Relaxed structures from a DFT study of these cases:
- an O vacancy with added N near the interface of amorphous Al2O3 on amorphous In3GaZn2O8
- an O vacancy near the interface of amorphous Al2O3 on amorphous In3GaZn2O8

They can include metastable forms and reference structures, such as a clean host or a free molecule. Learned potentials proposed many of the starting structures, and made any amorphous part.

A periodic cell (Al52Ga10In30NO157Zn20, net moment 1 μB), relaxed in HSE06:
270
Lattice="11 0 0 0 11 0 0 0 26.1985" pbc="T T T"
O 0.684 10.186 0.06
In 8.35 3.535 0.273
O 7.365 9.431 0.323
In 2.612 3.652 0.596
O 5.514 7.079 0.574
Zn 3.54 0.337 0.738
Zn 6.815 0.212 0.832
O 9.341 5.216 0.967
O 5.948 3.16 1.126
Ga 5.725 5.207 1.056
In 3.46 7.41 1.078
O 1.313 7.679 1.124
In 9.136 8.996 1.28
O 3.847 5.157 1.425
In 0.239 5.897 1.477
Zn 0.03 2.411 1.575
O 9.148 2.325 1.71
O 3.26 9.669 1.711
O 3.289 2.014 1.936
Zn 1.298 9.719 1.907
O 1.046 3.949 2.291
O 5.801 0.122 2.486
O 0.827 0.803 2.565
O 9.282 7.439 2.582
O 8.807 10.536 2.618
O 6.537 5.611 2.747
Zn 8.478 5.623 2.677
In 5.339 2.136 2.793
O 3.894 7.246 3.128
Zn 4.088 5.151 3.415
Ga 10.321 0.076 3.515
Ga 2.319 1.516 3.479
In 4.258 9.433 3.544
Zn 8.845 2.694 3.55
O 0.552 6.479 3.617
O 0.224 9.421 3.608
O 7.136 1.946 3.971
O 9.431 4.473 4.041
O 4.708 3.501 4.212
Ga 10.17 7.678 4.182
O 6.137 8.893 4.157
In 7.227 10.685 4.202
O 3.463 0.302 4.304
In 0.63 4.394 4.339
Zn 2.309 7.085 4.293
O 10.013 1.464 4.623
In 6.452 6.872 4.578
O 2.642 5.253 4.84
O 1.759 2.557 4.894
O 8.521 7.104 5.137
O 2.947 8.674 5.222
Zn 1.191 9.471 5.354
In 6.303 2.863 5.644
O 8.8 10.151 5.629
O 6.844 4.963 5.692
O 10.847 8.089 5.908
Zn 4.291 0.48 6.046
O 6.312 0.464 6.006
In 8.944 4.99 6.081
In 3.131 3.859 6.202
O 0.085 4.844 6.301
O 5.181 6.937 6.265
In 9.156 1.028 6.502
Zn 1.174 1.569 6.54
O 4.506 2.36 6.62
O 8.113 2.925 6.766
In 8.88 8.399 6.894
O 1.173 10.632 6.851
Zn 0.372 6.557 7.091
In 3.891 8.238 7.119
Zn 5.854 5.468 7.317
O 10.609 1.983 7.521
O 4.301 10.27 7.611
O 2.119 2.829 7.747
O 9.374 6.408 7.694
O 1.79 7.746 7.867
O 7.168 8.742 8.015
In 6.425 10.75 8.016
O 4.17 4.7 8.079
Ga 0.935 9.452 8.208
O 8.35 0.541 8.412
In 3.993 2.532 8.704
O 10.184 9.13 8.783
O 5.946 1.709 8.927
In 7.771 2.766 8.858
O 6.82 4.813 8.926
In 0.365 3 9.11
O 4.365 8.018 9.228
Zn 8.627 5.583 9.277
O 9.432 3.825 9.716
Zn 2.265 7.505 9.816
O 1.814 9.643 9.828
In 6.541 8.153 9.906
In 3.944 10.091 9.85
O 3.268 1.053 9.978
In 4.807 5.206 10.045
In 9.263 0.091 10.196
O 6.048 10.182 10.198
Ga 10.137 8.053 10.338
O 10.87 1.315 10.365
O 1.797 3.761 10.388
O 8.487 7.199 10.422
O 0.513 6.917 10.635
Zn 1.52 0.435 10.664
O 4.595 3.258 10.712
Zn 5.943 1.643 10.926
O 7.957 1.676 10.893
O 3.192 6.311 11.052
O 5.984 6.506 11.145
O 9.829 9.518 11.515
Ga 2.964 2.804 11.566
In 1.401 5.329 11.841
In 9.213 2.97 11.87
O 3.702 9.534 12.011
Zn 7.846 6.407 12.159
O 2.093 1.34 12.31
In 4.457 7.485 12.287
O 10.837 4.004 12.424
O 7.937 4.541 12.601
O 5.329 1.23 12.693
O 6.204 8.554 12.709
O 2.881 4.125 12.846
Zn 5.503 10.342 12.778
O 10.02 1.428 13.313
Ga 9.906 8.98 13.3
O 8.675 7.599 13.507
Ga 0.84 1.463 13.605
O 0.608 8.4 13.739
In 2.449 9.461 13.656
O 0.875 5.686 14
O 3.394 7.538 14.007
Al 10.948 4.232 14.147
Ga 5.898 2.049 14.205
O 5.675 3.892 14.249
Al 7.521 4.219 14.283
Zn 3.846 4.484 14.367
O 7.701 2.421 14.467
In 7.107 8.526 14.585
O 1.338 10.971 14.566
O 0.923 2.901 14.75
O 6.354 10.474 14.672
O 9.419 9.954 14.818
Al 0.736 7.101 14.943
O 9.429 4.513 15.002
In 9.144 1.101 15.214
O 7.269 5.705 15.353
O 3.046 9.391 15.724
Al 3.627 7.642 15.847
O 5.248 1.586 15.93
O 4.044 5.778 15.903
Al 8.964 5.973 15.934
O 10.193 7.267 15.853
O 5.614 7.69 15.94
O 1.91 6.886 16.21
Al 6.153 0.081 16.288
O 3.002 3.538 16.286
Al 9.756 8.976 16.291
Al 1.806 10.539 16.265
Al 5.763 5.865 16.39
Al 1.208 2.66 16.511
O 8.068 8.497 16.608
O 10.371 2.09 16.7
Al 2.373 5.204 16.689
O 7.83 0.427 16.793
O 2.032 1.156 16.885
Al 4.538 2.886 16.949
O 0.27 9.739 16.941
O 0.635 4.332 17.058
O 5.733 4.198 17.231
Al 9.773 3.6 17.43
O 5.493 9.867 17.383
O 8.885 5.176 17.513
Al 6.529 8.295 17.474
O 3.843 7.78 17.842
O 8.038 2.909 17.855
O 6.622 6.429 17.958
Al 7.269 4.486 18.11
O 2.575 10.281 18.216
Al 7.917 1.25 18.348
Al 4.075 9.433 18.32
O 4.19 2.046 18.44
O 2.534 5.333 18.438
Al 2.525 1.154 18.709
Al 0.821 9.652 18.679
O 1.415 2.601 18.806
Al 2.69 6.996 18.916
Al 1.094 4.406 19.074
O 1.309 8.025 19.143
O 6.463 0.633 19.163
O 10.186 3.529 19.227
O 6.815 8.579 19.226
O 10.152 9.132 19.302
O 9.325 0.923 19.378
O 0.022 5.779 19.474
O 0.779 0.241 19.575
Al 10.886 1.885 19.552
Al 7.213 6.856 19.673
Al 5.056 1.571 19.939
O 7.498 4.785 19.869
Al 10.66 7.473 19.916
Al 9.426 5.085 20.012
O 8.915 6.853 20.043
O 4.521 9.414 20.112
Al 6.372 10.033 20.268
Al 9.491 10.402 20.282
O 3.351 0.911 20.393
O 3.435 6.83 20.501
O 5.932 6.447 20.849
O 5.902 2.883 20.915
O 1.844 4.355 20.863
O 7.965 10.248 21.058
Al 4.812 7.816 21.244
O 0.442 1.951 21.285
Al 6.113 4.696 21.279
O 5.563 0.409 21.388
Al 0.955 0.237 21.496
O 2.068 9.858 21.536
Al 3.777 10.508 21.476
Al 2.948 5.541 21.587
O 0.161 7.459 21.619
O 9.761 4.721 21.728
O 10.409 10.46 21.766
O 6.145 8.83 21.916
Al 1.394 3.152 22.063
O 4.376 4.627 22.139
Al 6.44 1.753 22.236
Al 1.702 8.19 22.369
Al 0.144 5.818 22.581
O 3.631 8.305 22.55
Al 7.541 9.549 22.612
O 8.134 2.175 22.694
O 7.149 4.805 22.804
O 1.936 6.352 22.769
O 2.82 2.502 22.929
Al 8.719 3.915 22.903
O 0.683 4.103 23.304
O 3.967 10.946 23.292
O 1.083 0.497 23.432
O 8.956 8.878 23.406
Al 10.431 9.956 23.434
Al 4.176 3.488 23.484
O 7.031 10.988 23.627
O 5.584 2.406 23.653
O 0.759 8.829 23.832
Al 2.706 0.999 23.852
O 10.126 6.07 23.983
O 4.989 6.383 24.053
Al 8.362 1.205 24.218
Al 6.54 5.717 24.227
Al 4.097 7.838 24.17
Al 5.373 10.743 24.348
Al 9.218 7.433 24.442
O 9.827 0.277 24.528
O 9.304 3.573 24.54
O 7.517 7.098 24.797
O 5.325 9.04 24.767
Al 0.027 3.995 24.916
Al 0.571 0.71 25.277
O 4.064 3.453 25.256
O 2.809 8.016 25.331
O 2.404 1.033 25.539
O 7.454 1.77 25.625
Al 5.694 2.581 25.572
O 6.62 4.584 25.584
Al 1.049 8.496 25.621
O 5.172 0.738 25.806
O 0.267 2.393 25.804
Al 6.459 8.15 25.793
N 10.145 8.126 25.877
O 1.114 4.909 25.98

A periodic cell (Al52Ga10In30NO157Zn20, charge -1), relaxed in HSE06:
270
Lattice="11 0 0 0 11 0 0 0 26.1985" pbc="T T T"
O 0.486 10.149 0.13
O 7.458 9.474 0.248
In 8.22 3.473 0.436
O 5.514 7.145 0.602
Zn 3.625 0.307 0.735
In 2.602 3.686 0.718
Zn 6.909 0.243 0.777
O 6.026 3.165 1.147
O 9.176 5.101 1.089
Ga 5.732 5.272 1.056
In 10.87 6.311 1.146
In 3.463 7.457 1.111
In 9.313 9.061 1.067
O 1.381 7.803 1.203
O 3.868 5.19 1.44
Zn 0.052 2.253 1.576
O 9.187 2.188 1.71
O 3.34 9.658 1.715
O 3.403 1.958 1.864
Zn 1.371 9.749 1.928
O 5.907 0.104 2.439
O 1.321 3.423 2.495
O 9.353 7.458 2.469
O 0.893 0.676 2.591
O 8.875 10.453 2.579
In 5.359 2.086 2.789
O 6.499 5.641 2.779
Zn 8.45 5.662 2.794
O 3.945 7.255 3.168
Ga 2.291 1.698 3.404
Zn 4.15 5.165 3.442
Ga 10.351 0.005 3.515
Zn 8.908 2.644 3.543
O 0.556 6.432 3.543
O 0.245 9.356 3.648
In 4.252 9.481 3.58
O 7.176 1.946 3.962
O 9.448 4.427 4.045
Ga 10.212 7.67 4.109
In 7.266 10.679 4.148
O 3.518 0.411 4.24
O 4.725 3.477 4.186
Zn 2.295 7.082 4.223
O 6.114 8.932 4.234
In 0.655 4.407 4.274
O 10.052 1.406 4.619
In 6.406 6.902 4.586
O 2.666 5.261 4.84
O 1.78 2.547 4.987
O 8.524 7.082 5.035
O 2.928 8.678 5.213
Zn 1.169 9.452 5.385
In 6.309 2.869 5.617
O 8.799 10.138 5.613
O 6.846 4.97 5.697
O 10.827 8.049 5.898
Zn 4.303 0.522 6
O 6.336 0.492 5.988
In 8.959 4.96 6.061
In 3.087 3.851 6.217
O 0.108 4.83 6.272
O 5.178 6.936 6.295
In 9.153 1.02 6.484
Zn 1.171 1.544 6.557
O 4.518 2.393 6.631
O 8.123 2.924 6.758
In 8.866 8.363 6.824
O 1.165 10.611 6.88
Zn 0.38 6.537 7.06
In 3.873 8.252 7.097
Zn 5.842 5.444 7.317
O 10.6 1.952 7.541
O 4.305 10.286 7.582
O 9.352 6.39 7.66
O 2.116 2.81 7.792
O 1.776 7.737 7.874
O 7.179 8.733 7.977
In 6.426 10.745 7.979
O 4.158 4.704 8.104
Ga 0.924 9.438 8.234
O 8.345 0.537 8.399
In 4.005 2.526 8.708
In 7.778 2.751 8.848
O 10.175 9.141 8.816
O 5.951 1.698 8.937
O 6.817 4.796 8.934
In 0.369 2.985 9.117
O 4.359 8.02 9.211
Zn 8.625 5.572 9.257
O 9.435 3.818 9.718
Zn 2.268 7.494 9.813
O 1.825 9.633 9.843
In 3.956 10.086 9.833
In 6.541 8.134 9.857
O 3.284 1.043 9.986
In 4.808 5.199 10.053
In 9.28 0.07 10.166
O 6.059 10.158 10.177
O 10.879 1.301 10.381
O 1.785 3.76 10.414
O 8.485 7.184 10.415
Ga 10.131 8.045 10.352
O 0.512 6.914 10.648
Zn 1.537 0.431 10.672
O 4.598 3.253 10.727
Zn 5.954 1.632 10.927
O 7.971 1.659 10.89
O 3.192 6.311 11.06
O 5.983 6.516 11.137
O 9.819 9.509 11.529
Ga 2.966 2.812 11.577
In 9.216 2.961 11.868
In 1.395 5.329 11.853
O 3.708 9.536 12.017
Zn 7.839 6.409 12.157
O 2.104 1.342 12.32
In 4.457 7.488 12.289
O 10.826 4.003 12.443
O 7.944 4.543 12.616
O 5.347 1.221 12.697
O 6.199 8.546 12.738
Zn 5.504 10.334 12.791
O 2.885 4.134 12.858
O 10.028 1.423 13.324
Ga 9.903 8.973 13.309
O 8.674 7.59 13.517
Ga 0.847 1.46 13.612
O 0.609 8.402 13.749
In 2.453 9.459 13.664
O 0.863 5.689 14.006
O 3.393 7.536 14.013
Ga 5.904 2.036 14.216
Al 10.948 4.228 14.165
O 5.674 3.881 14.255
Al 7.515 4.214 14.292
Zn 3.843 4.472 14.389
O 7.706 2.419 14.473
In 7.111 8.527 14.601
O 1.349 10.972 14.577
O 6.356 10.478 14.689
O 0.94 2.901 14.75
O 9.416 9.946 14.828
O 9.437 4.501 15.044
Al 0.735 7.102 14.952
In 9.15 1.095 15.219
O 7.268 5.701 15.361
O 3.051 9.389 15.732
O 5.253 1.584 15.943
O 4.042 5.779 15.914
Al 8.96 5.981 15.948
O 10.193 7.27 15.863
Al 3.626 7.639 15.857
O 5.612 7.688 15.949
O 1.909 6.886 16.215
Al 6.158 0.081 16.31
O 3.011 3.541 16.291
Al 9.758 8.978 16.308
Al 1.817 10.541 16.281
Al 5.76 5.865 16.4
Al 1.22 2.662 16.515
O 8.068 8.489 16.62
O 10.383 2.088 16.69
Al 2.367 5.204 16.704
O 7.842 0.422 16.797
O 2.047 1.162 16.891
O 0.274 9.743 16.947
Al 4.542 2.885 16.964
O 0.643 4.34 17.031
O 5.734 4.198 17.231
Al 9.778 3.611 17.392
O 5.488 9.859 17.389
O 8.886 5.19 17.53
Al 6.526 8.289 17.488
O 8.043 2.917 17.828
O 3.831 7.772 17.857
O 6.614 6.428 17.962
Al 7.266 4.487 18.115
O 2.575 10.286 18.217
Al 7.919 1.263 18.347
Al 4.069 9.427 18.33
O 4.198 2.062 18.459
O 2.527 5.331 18.454
Al 2.532 1.167 18.724
Al 0.821 9.665 18.691
O 1.423 2.615 18.804
Al 2.679 6.995 18.942
O 6.461 0.647 19.139
Al 1.084 4.41 19.095
O 10.199 3.537 19.183
O 1.305 8.038 19.159
O 6.8 8.573 19.236
O 10.143 9.143 19.293
O 9.324 0.934 19.374
O 0.02 5.802 19.439
O 0.776 0.255 19.574
Al 10.884 1.896 19.551
Al 7.195 6.847 19.691
O 7.493 4.79 19.867
Al 10.643 7.484 19.915
Al 5.072 1.593 19.969
Al 9.422 5.084 19.959
O 8.906 6.853 20.033
O 4.504 9.409 20.114
Al 6.357 10.039 20.27
Al 9.477 10.411 20.279
O 3.34 0.934 20.397
O 3.404 6.826 20.534
O 1.794 4.374 20.913
O 5.907 6.438 20.856
O 5.907 2.884 20.964
O 7.954 10.243 21.046
O 0.427 1.965 21.279
Al 6.113 4.685 21.321
Al 4.794 7.814 21.273
O 5.561 0.419 21.354
Al 0.941 0.248 21.515
O 2.059 9.866 21.523
Al 3.773 10.529 21.459
O 9.84 4.669 21.631
Al 2.914 5.553 21.64
O 0.12 7.475 21.627
O 10.392 10.459 21.762
O 6.126 8.84 21.924
Al 1.338 3.162 22.115
O 4.347 4.641 22.18
Al 6.497 1.721 22.316
Al 1.671 8.216 22.385
Al 0.078 5.807 22.537
O 3.595 8.297 22.568
Al 7.503 9.61 22.629
O 8.155 2.342 22.695
O 7.15 4.896 22.828
O 1.854 6.353 22.802
O 2.78 2.529 22.975
Al 8.812 4.187 23.004
O 3.982 10.963 23.251
O 1.086 0.543 23.388
O 0.626 4.106 23.388
O 8.894 8.884 23.443
Al 10.344 9.951 23.43
O 6.973 0.099 23.523
Al 4.145 3.499 23.525
O 5.565 2.451 23.676
O 9.722 5.902 23.733
Al 2.712 0.98 23.84
O 0.731 8.893 23.826
O 4.924 6.412 24.08
Al 6.482 5.763 24.244
Al 4.071 7.888 24.201
Al 8.598 1.582 24.252
Al 5.387 10.79 24.324
O 9.843 0.336 24.496
Al 9.168 7.385 24.459
O 9.335 3.383 24.609
O 7.459 7.122 24.83
O 5.311 9.087 24.786
Al 0.066 3.812 25.017
Al 0.6 0.599 25.259
O 3.994 3.419 25.305
O 2.758 8.023 25.332
O 2.42 0.733 25.503
O 7.464 1.79 25.613
Al 5.675 2.599 25.573
O 6.545 4.604 25.577
Al 0.988 8.495 25.625
O 5.201 0.764 25.794
O 0.415 2.273 25.831
Al 6.461 8.212 25.816
N 10.23 7.778 25.865
O 0.94 4.837 26.165

A periodic cell (Al52Ga10In30O158Zn20), relaxed in r2SCAN:
270
Lattice="11 0 0 0 11 0 0 0 26.1985" pbc="T T T"
O 0.133 10.029 0.075
O 9.923 4.72 0.225
O 7.321 9.328 0.3
In 8.28 3.475 0.451
In 2.691 3.697 0.621
Zn 6.816 0.104 0.684
O 5.768 7.161 0.688
O 1.287 7.259 0.662
Zn 3.566 0.199 0.755
O 6.044 3.179 1.071
Ga 5.909 5.267 1.076
In 3.607 7.344 1.079
O 4.004 5.183 1.422
In 10.998 5.887 1.531
Zn 1.086 9.087 1.498
Zn 0.042 2.474 1.577
O 3.069 9.425 1.578
O 3.229 1.978 1.82
O 9.182 2.372 1.897
O 5.457 0.026 2.135
In 7.819 8.415 2.072
O 1.091 4.047 2.168
O 9.433 7.15 2.29
O 0.743 0.81 2.401
In 5.345 2.016 2.643
O 6.751 5.642 2.726
O 8.59 10.314 2.699
O 4.057 7.256 3.198
Ga 10.287 10.894 3.164
Ga 2.23 1.462 3.355
Zn 4.086 4.939 3.366
O 0.206 9.253 3.382
In 4.21 9.528 3.396
O 0.629 6.456 3.593
O 6.281 8.874 3.637
Zn 8.935 2.466 3.788
O 7.109 1.818 3.887
O 4.735 3.325 4.035
Ga 10.165 7.63 3.993
Zn 8.16 5.311 4.066
O 3.349 0.282 4.241
In 0.794 4.412 4.285
Zn 2.407 7.073 4.324
In 7.271 10.7 4.337
In 6.02 6.903 4.432
O 9.644 4.17 4.507
O 9.953 1.001 4.592
O 8.367 7.228 4.727
O 1.698 2.524 4.778
O 2.798 5.231 4.773
O 2.874 8.738 5.186
Zn 1.066 9.452 5.254
In 6.202 2.847 5.544
O 6.707 4.97 5.487
O 10.746 8.035 5.771
O 6.05 0.381 5.904
O 8.466 9.991 5.924
Zn 4.103 0.568 6.024
O 5.133 7.014 6.291
Zn 1.24 1.518 6.397
In 2.849 4.053 6.485
O 0.724 4.814 6.459
In 9.453 0.657 6.626
O 4.368 2.47 6.551
O 7.992 2.689 6.684
In 9.611 4.134 6.707
In 8.723 8.088 6.748
O 0.676 10.644 6.783
Zn 0.398 6.623 7.005
In 3.791 8.289 7.133
O 10.602 2.281 7.159
Zn 5.864 5.453 7.21
O 9.415 6.181 7.464
O 4.201 10.336 7.631
O 2.095 2.548 7.838
O 1.739 7.803 7.84
In 6.468 10.66 7.86
O 7.082 8.61 7.982
O 4.104 4.735 8.072
Ga 0.792 9.443 8.21
O 8.365 0.511 8.446
In 4.033 2.451 8.671
In 7.699 2.697 8.802
O 10.089 8.968 8.76
O 5.925 1.563 8.912
O 6.75 4.795 8.86
In 0.373 2.868 9.109
O 9.473 3.872 9.068
Zn 8.543 5.61 9.159
O 4.306 7.999 9.237
Zn 2.228 7.511 9.833
O 1.778 9.634 9.772
In 3.93 10.099 9.814
In 6.494 8.078 9.881
In 4.76 5.232 10.016
O 3.279 1.081 10.105
O 10.859 1.091 10.077
In 9.124 0.033 10.307
O 6.069 10.113 10.304
O 1.737 3.686 10.42
O 8.466 7.093 10.42
Ga 10.104 7.984 10.351
Zn 1.484 0.343 10.689
O 4.607 3.263 10.674
O 0.5 6.869 10.658
Zn 5.919 1.736 10.925
O 7.951 1.8 10.902
O 3.141 6.269 11.065
O 5.959 6.476 11.202
Ga 2.967 2.693 11.513
O 9.798 9.447 11.552
In 1.349 5.247 11.84
O 3.664 9.479 11.942
Zn 7.79 6.433 12.207
O 2.016 1.264 12.308
In 4.412 7.438 12.315
In 8.957 2.852 12.35
Zn 5.554 10.291 12.387
O 10.654 3.969 12.52
O 5.329 1.153 12.65
O 2.83 4.005 12.831
O 7.795 4.591 12.763
O 6.155 8.547 12.812
Ga 9.905 8.928 13.335
O 10.014 1.272 13.374
Ga 0.84 1.447 13.649
O 8.643 7.565 13.582
In 2.47 9.504 13.64
O 0.622 8.41 13.755
O 0.894 5.67 14.007
O 3.336 7.557 14.024
Al 10.945 4.243 14.232
Ga 5.933 1.745 14.261
O 7.746 2.41 14.38
O 5.525 3.641 14.367
Al 7.213 4.175 14.352
Zn 3.731 4.328 14.402
In 7.121 8.684 14.615
O 1.347 10.968 14.606
O 6.456 10.7 14.738
O 0.914 2.883 14.782
Al 0.769 7.105 14.943
O 9.384 9.911 14.857
In 9.192 1.062 15.318
O 9.564 4.466 15.328
O 7.224 5.609 15.442
O 3.114 9.427 15.743
Al 3.635 7.664 15.84
O 4.039 5.79 15.883
O 10.222 7.268 15.863
Al 8.929 6.031 15.983
O 5.627 7.717 15.958
O 5.292 1.582 16.062
O 1.921 6.931 16.239
O 3.005 3.564 16.29
Al 9.789 8.957 16.333
Al 1.859 10.559 16.281
Al 6.214 0.121 16.428
Al 5.718 5.902 16.456
Al 1.23 2.695 16.559
O 8.089 8.455 16.644
Al 2.387 5.248 16.712
O 10.408 2.12 16.784
O 7.91 0.426 16.888
O 2.057 1.187 16.887
O 0.303 9.762 16.931
Al 4.551 2.928 16.965
O 0.676 4.402 17.048
Al 9.786 3.753 17.27
O 5.696 4.254 17.319
O 5.526 9.865 17.426
Al 6.54 8.295 17.507
O 8.879 5.325 17.626
O 8.042 3.013 17.763
O 3.865 7.774 17.883
O 6.591 6.472 18.019
Al 7.266 4.564 18.147
O 2.604 10.317 18.214
Al 4.076 9.439 18.312
Al 7.935 1.386 18.363
O 4.148 2.119 18.462
O 2.562 5.359 18.473
Al 2.506 1.211 18.705
Al 0.847 9.709 18.662
O 1.436 2.698 18.776
Al 2.697 7.019 18.97
O 6.448 0.764 19.121
Al 1.084 4.476 19.073
O 10.187 3.634 19.186
O 1.342 8.095 19.157
O 6.824 8.628 19.256
O 10.167 9.193 19.263
O 9.331 1.027 19.372
O 0.044 5.871 19.428
O 0.818 0.348 19.48
Al 10.877 1.99 19.483
Al 7.229 6.917 19.727
Al 5.027 1.688 19.941
O 7.518 4.838 19.919
Al 9.442 5.188 19.948
Al 10.699 7.544 19.915
O 8.939 6.954 20.073
O 4.51 9.46 20.109
Al 6.362 10.108 20.24
Al 9.467 10.476 20.21
O 3.271 1.023 20.427
O 3.399 6.864 20.583
O 5.933 6.505 20.895
O 5.826 2.972 20.973
O 1.8 4.478 21.017
O 7.953 10.345 21.005
O 0.449 2.062 21.222
Al 4.82 7.892 21.237
O 5.516 0.47 21.311
Al 1.018 0.344 21.373
Al 6.138 4.764 21.364
Al 3.777 10.618 21.434
O 2.1 9.903 21.488
O 0.311 7.41 21.596
O 10.464 10.555 21.611
O 9.759 4.93 21.745
Al 2.939 5.626 21.741
O 6.145 8.93 21.93
Al 6.449 1.72 22.238
Al 1.318 3.214 22.174
O 4.398 4.795 22.357
Al 1.688 8.341 22.413
O 8.157 2.17 22.465
Al 0.141 5.872 22.635
O 3.641 8.262 22.596
Al 7.577 9.678 22.591
Al 8.783 3.834 22.734
O 7.283 4.835 22.813
O 2.743 2.564 23.088
O 1.948 6.353 23.07
O 3.934 0.016 23.235
O 1.031 0.547 23.302
O 9.033 9.081 23.347
Al 10.518 10.193 23.305
O 0.449 4.14 23.36
O 6.971 0.139 23.513
Al 4.188 3.487 23.537
O 5.636 2.464 23.642
O 0.658 8.917 23.765
Al 2.611 0.945 23.898
Al 4.342 7.857 24.125
Al 8.504 1.539 24.185
O 5.735 6.842 24.174
Al 7.109 5.82 24.288
O 10.738 6.536 24.321
Al 5.356 10.825 24.278
O 9.839 0.44 24.435
O 9.232 3.304 24.38
Al 9.727 7.993 24.621
O 5.293 9.178 24.83
O 8.099 7.187 24.941
Al 1.51 6.582 25.041
Al 10.915 3.951 25.087
O 3.147 7.29 25.217
Al 0.428 0.641 25.346
O 4.15 3.475 25.297
Al 6.557 8.056 25.548
O 2.241 0.578 25.551
O 7.467 1.746 25.637
Al 5.71 2.524 25.556
O 1.448 4.885 25.631
O 5.095 0.8 25.72
O 6.861 4.746 25.656
O 0.357 2.357 25.829
O 9.999 9.097 26.055
